Relaxed surfaces of CoAl2GaO6 (P2/c)

Miller indices refer to the conventional cell with roughly a = 14.2 Å, b = 4.8 Å, c = 5.2 Å, beta = 95.7°. A slab's termination, or an adsorbate's site, needn't be the most stable one. Unless it was free, the lattice is the bulk crystal's, which may come from another functional.

A (100) slab (16 Al, 8 Co, 8 Ga and 48 O atoms), relaxed in r2SCAN:
80
Lattice="5.1499 0 0 0 9.6142 0 0 0 28.2084" pbc="T T F"
O 3.168 4.996 6.928
O 0.593 9.425 6.928
Ga 5.058 1.222 7.851
Ga 2.483 3.585 7.851
Ga 4.243 6.096 7.893
Ga 1.668 8.326 7.893
O 0.939 6.627 8.115
O 3.514 7.794 8.115
O 1.546 2.029 8.255
O 4.121 2.778 8.255
O 4.758 0.437 9.578
O 2.183 4.37 9.578
O 4.667 5.209 9.586
O 2.092 9.212 9.586
Al 1.278 5.979 9.845
Al 3.853 8.442 9.845
Al 1.473 1.28 9.989
Al 4.048 3.527 9.989
O 2.741 6.942 10.573
O 0.166 7.479 10.573
O 2.908 2.15 10.692
O 0.333 2.657 10.692
Al 4.221 6.015 11.306
Al 1.647 8.407 11.306
Al 4.322 1.141 11.359
Al 1.748 3.666 11.359
O 0.888 5.273 11.647
O 3.463 9.149 11.647
O 0.92 0.453 11.7
O 3.495 4.354 11.7
O 4.333 6.732 13.017
O 1.758 7.689 13.017
O 4.362 1.916 13.062
O 1.787 2.891 13.062
Co 0.956 1.198 13.45
Co 3.531 3.609 13.45
Co 0.935 5.999 13.411
Co 3.51 8.422 13.411
O 2.462 0.248 14.106
O 5.037 4.559 14.106
O 2.452 5.055 14.103
O 5.027 9.366 14.103
Co 3.979 1.192 14.797
Co 1.404 3.615 14.797
Co 3.957 6.005 14.759
Co 1.382 8.416 14.759
O 0.551 6.723 15.146
O 3.126 7.699 15.146
O 0.581 1.925 15.191
O 3.156 2.882 15.191
O 3.993 5.26 16.508
O 1.419 9.161 16.508
O 4.025 0.466 16.562
O 1.45 4.341 16.562
Al 0.591 5.948 16.85
Al 3.166 8.473 16.85
Al 0.692 1.208 16.902
Al 3.267 3.6 16.902
O 2.005 6.957 17.516
O 4.58 7.464 17.516
O 2.172 2.135 17.635
O 4.747 2.672 17.635
Al 3.44 6.087 18.22
Al 0.865 8.334 18.22
Al 3.636 1.172 18.363
Al 1.061 3.635 18.363
O 0.246 0.402 18.623
O 2.821 4.405 18.623
O 0.155 5.244 18.631
O 2.73 9.177 18.631
O 3.367 6.836 19.953
O 0.792 7.585 19.953
O 3.975 1.82 20.093
O 1.4 2.987 20.093
Ga 0.671 1.289 20.316
Ga 3.245 3.519 20.316
Ga 5.006 6.029 20.358
Ga 2.431 8.392 20.358
O 1.746 0.189 21.28
O 4.32 4.618 21.28

A (100) slab (8 Al, 4 Co, 4 Ga and 24 O atoms), relaxed in r2SCAN with the first 16 atoms held:
40
Lattice="4.8071 0 0 0 5.1499 0 0 0 26.8435" pbc="T T F"
Al 3.626 0.641 10.847
Al 1.181 3.216 10.847
O 2.667 2.09 11.552
O 2.14 4.664 11.552
Al 1.218 0.969 12.258
Al 3.589 3.543 12.258
O 4.376 0.186 12.592
O 0.432 2.761 12.592
O 1.904 1.061 13.989
O 2.903 3.636 13.989
Ga 3.61 0.321 14.349
Ga 1.197 2.896 14.349
O 4.539 1.754 15.169
O 0.268 4.329 15.169
Ga 1.197 0.611 15.988
Ga 3.61 3.186 15.988
O 1.936 1.803 7.05
O 2.871 4.378 7.05
Co 3.506 0.949 7.453
Co 1.301 3.524 7.453
O 4.549 2.457 8.012
O 0.258 5.032 8.012
Co 1.172 1.388 8.723
Co 3.635 3.963 8.723
O 2.869 0.552 9.136
O 1.938 3.127 9.136
O 0.446 1.439 10.504
O 4.361 4.014 10.504
O 1.915 2.437 16.39
O 2.892 5.012 16.39
O 0.421 0.715 17.71
O 4.386 3.289 17.71
Al 1.232 2.53 18.14
Al 3.575 5.105 18.14
O 2.662 1.413 18.897
O 2.146 3.988 18.897
Al 1.047 0.308 19.416
Al 3.76 2.883 19.416
O 0.431 1.986 19.829
O 4.376 4.561 19.829

A (20-1) slab (24 Al, 12 Co, 12 Ga and 72 O atoms), relaxed in r2SCAN:
120
Lattice="4.8071 0 0 0 16.7456 0 0 0 26.7729" pbc="T T F"
Co 3.587 4.741 7.474
O 4.507 11.766 7.745
Ga 3.625 13.296 7.719
Al 1.238 8.917 7.778
O 1.975 10.454 7.784
O 4.354 8.814 7.874
O 1.863 13.29 7.853
O 4.443 14.844 7.943
Al 1.206 0.744 8.018
O 4.315 0.684 8.007
O 2.039 2.235 8.005
O 4.531 3.39 8.018
O 1.936 4.737 8.006
O 4.411 6.189 7.979
O 2.074 7.453 7.967
O 2.091 16.046 8.015
Ga 3.623 10.372 8.653
Al 1.215 14.689 8.819
Al 1.195 6.152 8.891
Co 3.622 2.112 8.972
Ga 1.209 11.867 9.027
Al 3.592 7.524 9.087
Al 3.611 16.071 9.107
Co 1.209 3.477 9.164
O 2.864 9.061 10.007
O 0.293 10.443 10.01
O 2.89 11.829 10.025
O 0.407 7.444 10.086
O 0.425 13.418 10.068
O 2.678 14.679 10.096
O 0.442 15.954 10.119
O 2.881 0.785 10.153
O 0.291 2.091 10.165
O 2.875 3.362 10.184
O 0.469 4.939 10.175
O 2.68 6.201 10.157
Ga 1.192 8.997 10.917
Al 3.593 13.309 10.95
Al 3.629 4.834 11.013
Co 1.2 0.689 11.074
Co 3.615 2.073 11.432
Ga 3.601 10.516 11.418
Al 1.182 14.679 11.425
Al 1.226 6.185 11.478
O 4.563 0.695 12.318
O 1.928 1.956 12.326
O 4.35 3.58 12.341
O 4.384 6.055 12.318
O 1.895 7.709 12.29
O 4.526 9.075 12.268
O 1.905 10.415 12.268
O 4.364 12.063 12.26
O 2.137 13.304 12.262
O 4.349 14.543 12.279
O 1.913 16.161 12.309
O 2.147 4.829 12.35
Ga 3.61 7.621 13.08
Al 1.211 11.931 13.1
Al 1.189 3.447 13.176
Co 3.612 16.056 13.194
Co 1.195 0.69 13.579
Al 3.618 13.299 13.597
Al 3.596 4.815 13.673
Ga 1.197 9.124 13.693
O 2.66 11.917 14.423
O 0.457 13.166 14.432
O 2.879 14.79 14.447
O 2.895 0.585 14.464
O 0.458 2.202 14.494
O 2.67 3.441 14.511
O 0.443 4.683 14.513
O 2.902 6.331 14.505
O 0.281 7.67 14.505
O 2.912 9.037 14.483
O 0.423 10.69 14.454
O 0.244 16.05 14.455
Al 3.625 2.066 15.348
Al 3.581 10.561 15.295
Co 1.192 14.672 15.341
Ga 1.206 6.23 15.354
Co 3.607 16.057 15.699
Al 1.214 3.436 15.823
Al 1.178 11.912 15.76
Ga 3.615 7.749 15.856
O 2.127 10.544 16.616
O 4.338 11.806 16.598
O 1.932 13.383 16.589
O 4.516 14.655 16.608
O 1.926 15.96 16.62
O 4.366 0.792 16.654
O 2.129 2.066 16.677
O 4.382 3.327 16.705
O 1.917 4.917 16.748
O 4.4 9.301 16.687
O 4.514 6.303 16.763
O 1.943 7.685 16.766
Co 3.598 13.268 17.609
Al 1.196 0.674 17.666
Ga 3.598 4.879 17.746
Al 1.215 9.222 17.686
Co 1.186 14.634 17.8
Al 3.612 10.594 17.882
Al 3.592 2.056 17.954
Ga 1.184 6.373 18.12
O 2.716 0.699 18.758
O 0.364 1.902 18.829
O 2.733 9.293 18.806
O 0.396 10.557 18.793
O 2.871 12.008 18.767
O 0.276 13.356 18.755
O 2.769 14.511 18.768
Al 3.601 16.002 18.755
O 0.492 16.061 18.766
O 2.944 3.455 18.92
O 0.453 7.932 18.899
O 0.3 4.98 19.028
O 2.832 6.292 18.989
Al 3.569 7.828 18.995
Ga 1.182 3.449 19.054
Co 1.22 12.004 19.298

A (10-1) slab (24 Al, 12 Co, 12 Ga and 72 O atoms), relaxed in r2SCAN:
120
Lattice="4.8071 0 0 0 14.6741 0 0 0 29.0461" pbc="T T F"
O 2.537 12 7.118
O 0.341 10.754 7.368
Co 3.511 1.493 7.468
O 4.188 3.206 7.558
Ga 1.163 9.214 7.633
O 2.938 9.197 7.782
O 1.82 1.738 7.873
Al 3.526 10.954 8.05
O 0.345 7.689 8.122
Al 1.267 12.205 8.298
O 4.459 0.351 8.379
Al 0.959 3.131 8.529
O 2.852 6.215 8.492
Al 3.583 4.659 8.597
O 1.928 13.866 8.76
O 0.472 4.816 9.083
O 4.378 12.345 9.144
Ga 3.662 8.191 9.298
Ga 1.254 6.592 9.371
Co 1.124 0.679 9.46
O 2.57 3.603 9.632
O 2.163 11.095 9.56
Co 3.56 13.986 9.64
O 4.453 9.873 9.887
O 0.362 2.427 10.04
O 1.974 8.31 10.283
O 2.815 0.891 10.448
O 4.542 7.011 10.645
Al 1.257 10.022 10.74
Al 3.665 11.433 10.727
O 0.247 14.351 10.807
Al 3.556 2.518 10.887
Al 1.199 4.046 10.944
O 1.901 5.723 11.149
O 2.903 13.129 11.209
O 4.336 4.165 11.661
O 0.473 11.596 11.654
Ga 3.616 5.937 11.935
Co 3.602 0.048 12.023
Ga 1.204 7.498 12.006
O 2.692 10.4 11.998
O 2.114 2.968 12.105
Co 1.202 13.308 12.075
O 0.466 9.217 12.379
O 4.315 1.782 12.469
O 2.911 7.652 12.847
O 1.913 0.228 12.915
O 0.273 6.36 13.245
Al 3.61 9.349 13.195
Al 1.159 1.887 13.32
Al 1.202 10.812 13.262
O 4.563 13.689 13.283
Al 3.573 3.371 13.375
O 2.897 5.063 13.67
O 1.924 12.484 13.666
O 4.363 10.933 14.124
O 0.421 3.488 14.179
Ga 1.195 5.221 14.476
O 2.162 9.739 14.474
Co 1.191 14.069 14.489
O 2.645 2.307 14.573
Ga 3.612 6.825 14.57
Co 3.616 12.651 14.557
O 0.444 1.113 14.922
O 4.386 8.558 14.867
O 1.91 6.983 15.377
O 2.883 14.237 15.38
Al 1.234 8.675 15.671
Al 3.648 10.159 15.726
Al 3.605 1.234 15.784
O 4.534 5.686 15.801
O 0.244 13.031 15.763
Al 1.197 2.697 15.851
O 2.894 11.818 16.131
O 1.896 4.394 16.199
O 0.492 10.264 16.577
O 4.341 2.829 16.667
O 2.694 9.078 16.941
O 2.115 1.646 17.048
Ga 3.604 4.548 17.04
Co 1.205 11.998 17.023
Co 3.605 13.413 16.971
Ga 1.191 6.109 17.111
O 4.334 0.45 17.392
O 0.471 7.881 17.385
O 1.904 13.592 17.838
O 2.906 6.323 17.897
Al 3.608 8 18.102
Al 1.251 9.528 18.159
O 4.56 12.369 18.239
Al 1.143 0.613 18.319
Al 3.55 2.024 18.306
O 0.265 5.035 18.401
O 1.992 11.156 18.598
O 2.833 3.736 18.763
O 4.445 9.619 19.006
O 0.354 2.173 19.159
O 2.237 8.443 19.415
Co 1.247 12.734 19.406
O 2.644 0.951 19.486
Co 3.683 11.367 19.586
Ga 1.145 3.855 19.748
Ga 3.553 5.454 19.675
O 0.429 14.375 19.902
O 4.335 7.23 19.963
O 2.879 12.854 20.286
Al 1.224 7.387 20.449
Al 3.848 8.915 20.517
O 1.956 5.831 20.554
O 0.348 11.695 20.667
Al 3.54 14.515 20.748
O 4.463 4.357 20.924
Al 1.281 1.092 20.997
O 2.987 10.308 21.173
O 1.869 2.849 21.264
Ga 3.644 2.832 21.413
O 0.619 8.84 21.488
Co 1.296 10.553 21.578
O 4.466 1.292 21.678
O 2.27 0.046 21.928

A (011) slab (24 Al, 12 Co, 12 Ga and 72 O atoms), relaxed in r2SCAN:
120
Lattice="7.0448 0 0 -1.0275 14.2208 0 0 0 23.2007" pbc="T T F"
O 2.41 7.038 6.868
O 4.903 5.819 7.02
O 1.194 9.623 7.025
O 1.687 2.297 7.108
O 6.201 3.414 7.108
O 5.718 10.689 7.114
O 4.436 13.045 7.093
O 1.954 14.107 7.109
Ga 0.783 7.858 7.319
Ga 4.112 7.569 7.359
Co 4.681 0.467 7.523
Co 1.282 0.553 7.509
Al 0.826 3.884 7.481
Al 4.551 4.118 7.489
Al 0.348 11.162 7.519
Al 4.048 11.347 7.549
O 2.735 4.32 7.921
O 0.516 5.688 7.909
O 5.997 8.035 7.908
O 3.758 9.445 8.017
O 2.232 11.568 8.001
O 0.002 12.914 8.038
O 6.516 0.848 8.117
O 4.247 2.245 8.086
Ga 2.286 6.023 8.712
Ga 5.879 6.048 8.724
Al 5.573 9.702 8.748
Al 2.572 2.53 8.761
Al 6.049 2.501 8.81
Al 2.073 9.744 8.776
Co 1.763 13.265 8.763
Co 5.271 13.277 8.787
O 1.506 7.993 9.137
O 2.025 0.764 9.19
O 0.716 3.214 9.219
O 5.204 4.282 9.233
O 3.967 6.822 9.158
O 0.223 10.404 9.223
O 4.72 11.492 9.247
O 3.511 13.911 9.186
O 5.51 2.054 10.533
O 2.976 3.124 10.516
O 1.693 5.556 10.502
O 6.259 6.726 10.472
O 5.04 9.253 10.488
O 2.497 10.315 10.516
O 1.198 12.735 10.544
O 5.737 13.83 10.553
Co 1.455 0.246 10.931
Co 5.002 0.265 10.928
Al 1.162 3.81 10.886
Al 4.67 3.803 10.91
Ga 0.903 7.483 10.857
Ga 4.421 7.471 10.865
Al 0.643 10.996 10.92
Al 4.2 11.002 10.912
O 3.238 0.591 11.605
O 0.995 1.978 11.603
O 6.509 4.083 11.572
O 4.269 5.486 11.575
O 2.717 7.786 11.626
O 0.477 9.19 11.629
O 5.991 11.295 11.598
O 3.748 12.682 11.596
Al 2.786 2.271 12.289
Al 6.343 2.277 12.281
Ga 2.565 5.801 12.336
Ga 6.083 5.789 12.343
Al 2.317 9.47 12.29
Al 5.825 9.463 12.315
Co 1.985 13.008 12.273
Co 5.531 13.027 12.269
O 0.221 13.664 12.648
O 5.788 0.538 12.657
O 4.489 2.957 12.685
O 1.946 4.019 12.713
O 0.727 6.546 12.729
O 5.293 7.717 12.699
O 4.01 10.149 12.685
O 1.476 11.219 12.667
O 2.266 1.781 13.953
O 6.763 2.869 13.977
O 3.019 6.451 14.043
O 1.782 8.99 13.968
O 6.271 10.058 13.982
O 4.961 12.508 14.011
O 2.448 13.583 14.015
O 5.48 5.279 14.064
Co 5.224 0.008 14.437
Al 4.913 3.529 14.425
Al 4.414 10.743 14.44
Al 0.938 10.771 14.391
Co 0.688 14.217 14.414
Al 1.414 3.571 14.453
Ga 1.107 7.225 14.477
Ga 4.7 7.249 14.488
O 2.739 11.027 15.115
O 0.47 12.425 15.084
O 6.984 0.359 15.162
O 4.754 1.705 15.2
O 3.228 3.828 15.184
O 0.989 5.238 15.293
O 6.47 7.584 15.292
O 4.251 8.952 15.279
Al 2.938 1.925 15.652
Al 6.638 2.11 15.682
Al 2.435 9.155 15.712
Al 6.16 9.389 15.72
Co 5.704 12.72 15.692
Co 2.305 12.806 15.678
Ga 2.874 5.703 15.842
Ga 6.204 5.415 15.881
O 2.55 0.228 16.107
O 1.268 2.584 16.086
O 0.785 9.858 16.092
O 5.299 10.976 16.093
O 4.005 13.386 16.092
O 5.792 3.65 16.176
O 2.084 7.454 16.181
O 4.576 6.235 16.332

A (11-1) slab (24 Al, 12 Co, 12 Ga and 72 O atoms), relaxed in r2SCAN:
120
Lattice="7.0448 0 0 2.7371 14.4166 0 0 0 25.9182" pbc="T T F"
O 4.994 6.135 7.009
O 6.305 3.817 7.668
Al 4.67 4.634 7.843
O 7.817 6.23 7.768
O 1.774 2.772 7.928
Al 0.92 4.385 7.869
O 2.857 4.906 8.215
Ga 6.075 6.758 8.29
O 3.015 0.457 8.536
O 3.559 8.024 8.508
Ga 2.411 6.689 8.584
Co 1.321 1.202 8.75
Co 4.719 1.124 8.789
O 8.221 13.839 8.787
O 4.325 2.976 8.909
O 6.558 1.628 9.28
O 2.415 11.564 9.416
Al 2.647 3.422 9.471
Al 6.127 3.416 9.529
O 5.321 5.253 9.482
O 6.284 8.111 9.556
O 4.937 10.556 9.564
O 7.841 4.209 9.739
Al 4.085 12.144 9.655
Al 7.796 12.326 9.653
O 3.778 13.958 9.733
Ga 4.352 8.859 9.896
O 5.99 12.652 10.036
Co 2.807 0.062 10.345
O 2.057 1.836 10.324
Co 6.314 0.072 10.37
O 1.67 6.845 10.377
Ga 7.847 8.743 10.395
O 4.557 0.79 10.589
O 7.482 10.617 10.576
O 2.651 9.238 10.923
O 3.029 4.476 11.002
Al 1.188 5.225 11.2
Al 4.729 5.218 11.184
Al 5.783 11.046 11.196
O 5.556 3.428 11.306
Al 2.274 11.051 11.254
O 8.471 12.873 11.273
O 4.326 7.029 11.356
O 3.97 11.814 11.512
O 6.537 5.695 11.794
O 6.774 1.059 11.932
O 5.333 9.39 11.91
Co 1.463 1.784 12.13
Co 5.015 1.791 12.125
Ga 2.644 7.538 12.063
O 2.219 0.002 12.192
Ga 5.999 7.473 12.232
O 1.02 3.645 12.346
O 7.715 8.296 12.284
O 3.25 2.284 12.694
O 6.221 12.035 12.774
Al 2.837 4.091 12.922
Al 6.356 4.08 12.932
O 2.001 5.907 12.875
O 8.75 11 13.043
Al 4.395 12.828 12.986
Al 7.914 12.817 12.996
O 4.53 4.872 13.144
O 4.763 0.207 13.224
O 3.036 8.612 13.634
O 2.686 13.263 13.572
O 5.795 2.489 13.727
Ga 4.752 9.434 13.686
Co 2.999 0.7 13.793
Co 6.551 0.707 13.788
Ga 8.107 9.369 13.855
O 1.24 1.432 13.986
O 5.418 7.518 14.008
O 4.214 11.213 14.124
O 6.781 5.093 14.406
O 2.28 4.034 14.645
O 6.425 9.879 14.562
O 5.195 13.48 14.612
Al 1.432 5.857 14.664
Al 4.968 5.862 14.722
Al 2.518 11.683 14.718
Al 6.022 11.69 14.734
O 7.722 12.432 14.916
O 8.1 7.669 14.995
O 3.457 1.701 15.329
O 3.268 6.29 15.342
Co 1.699 2.419 15.548
Ga 2.904 8.165 15.523
O 2.036 10.062 15.542
O 5.957 0.655 15.594
Co 5.207 2.429 15.573
O 4.761 4.256 15.882
Ga 6.399 8.049 16.023
O 6.973 2.95 16.185
O 2.91 12.699 16.179
Al 2.955 4.581 16.265
Al 6.666 4.764 16.264
O 5.814 6.351 16.354
O 4.466 8.796 16.362
O 5.43 11.654 16.437
Al 4.624 13.491 16.389
Al 8.104 13.486 16.447
O 1.291 5.344 16.502
O 1.456 0.863 16.638
O 6.426 13.931 17.009
Co 3.295 1.367 17.129
O 2.53 3.069 17.131
Co 6.692 1.289 17.168
Ga 8.34 10.219 17.334
O 4.998 2.034 17.383
O 7.191 8.883 17.41
Ga 4.676 10.15 17.628
O 7.894 12.002 17.704
Al 2.786 12.523 18.049
O 8.977 14.136 17.99
Al 6.08 12.273 18.075
O 2.934 10.677 18.15
O 4.446 13.09 18.25
O 5.757 10.773 18.909
